Relaxed point defects in FeO7B4 (Fdd2)

Each is one defect in a periodic cell, named by the atoms that it adds and removes. Nearby atoms may have rearranged, and its site needn't be the most stable one. Unless it was free, the lattice is the bulk crystal's, which may come from another functional.

One interstitial Li atom (B24Fe6LiO42, net moment 23 μB), relaxed in r2SCAN+U with the lattice free:
73
Lattice="0 0 7.3224 6.5486 -0.0055 10.9836 -13.107 11.7381 -32.9507" pbc="T T T"
O -10.243 10.16 -26.415
O -8.707 11.72 -25.491
B -8.972 9.553 -23.629
O -10.212 10.261 -23.625
O -8.053 10.176 -22.729
B -11.039 10.375 -22.491
B -6.803 9.573 -19.988
O -8.033 10.326 -20.004
O -7.27 8.16 -19.548
O -5.899 10.158 -19.045
B -8.849 10.397 -18.816
B -7.902 8.023 -18.159
Fe -6.603 11.701 -17.801
O -8.341 9.428 -17.71
O -6.998 7.391 -17.242
B -4.608 9.5 -16.321
O -5.816 10.351 -16.332
O -5.094 8.154 -15.884
B -6.649 10.42 -15.145
O -6.963 7.286 -14.506
B -5.719 8.027 -14.482
O -6.16 9.436 -14.048
O -4.81 7.411 -13.569
B -7.771 7.192 -13.325
Fe -5.45 5.883 -12.252
O -2.871 8.128 -12.212
O -4.78 7.268 -10.857
B -3.526 8.001 -10.837
O -3.987 9.4 -10.386
O -3.891 4.323 -9.907
O -2.636 7.379 -9.906
B -5.594 7.176 -9.68
O -5.439 5.87 -9.016
Fe -3.25 5.85 -8.591
O -3.921 4.465 -7.196
O -2.6 7.283 -7.192
O -1.703 4.343 -6.258
B -3.108 4.557 -6.019
B -3.4 7.19 -6.009
O -3.262 5.863 -5.355
O -3.608 3.58 -4.901
Fe -1.076 5.864 -4.921
B -2.982 3.706 -3.498
O -1.738 4.448 -3.522
O -2.541 2.297 -3.065
O 0.483 4.349 -2.584
B -0.931 4.541 -2.341
O -0.668 1.407 -1.698
B -1.898 2.16 -1.682
O -1.076 5.864 -1.684
O -1.431 3.573 -1.242
B 0.148 1.336 -0.509
O 0.006 0.013 0.137
B -0.799 3.71 0.147
O 0.448 4.445 0.131
O -0.36 2.306 0.596
B 1.247 4.538 1.314
O 1.511 1.472 2.003
B 0.27 2.18 1.999
O 0.718 3.6 2.433
O -0.648 1.557 2.899
B 2.338 1.359 3.137
O 2.203 -0.002 3.806
B 1.373 3.727 3.808
O 1.834 2.327 4.259
O 3.664 1.378 5.635
B 2.455 2.228 5.647
Li 2.204 -0.002 5.686
O 1.542 1.573 6.535
B 4.497 1.308 6.822
Fe 2.203 -0.002 8.06
O 3.746 1.57 10.245
Fe 4.451 0.027 11.488
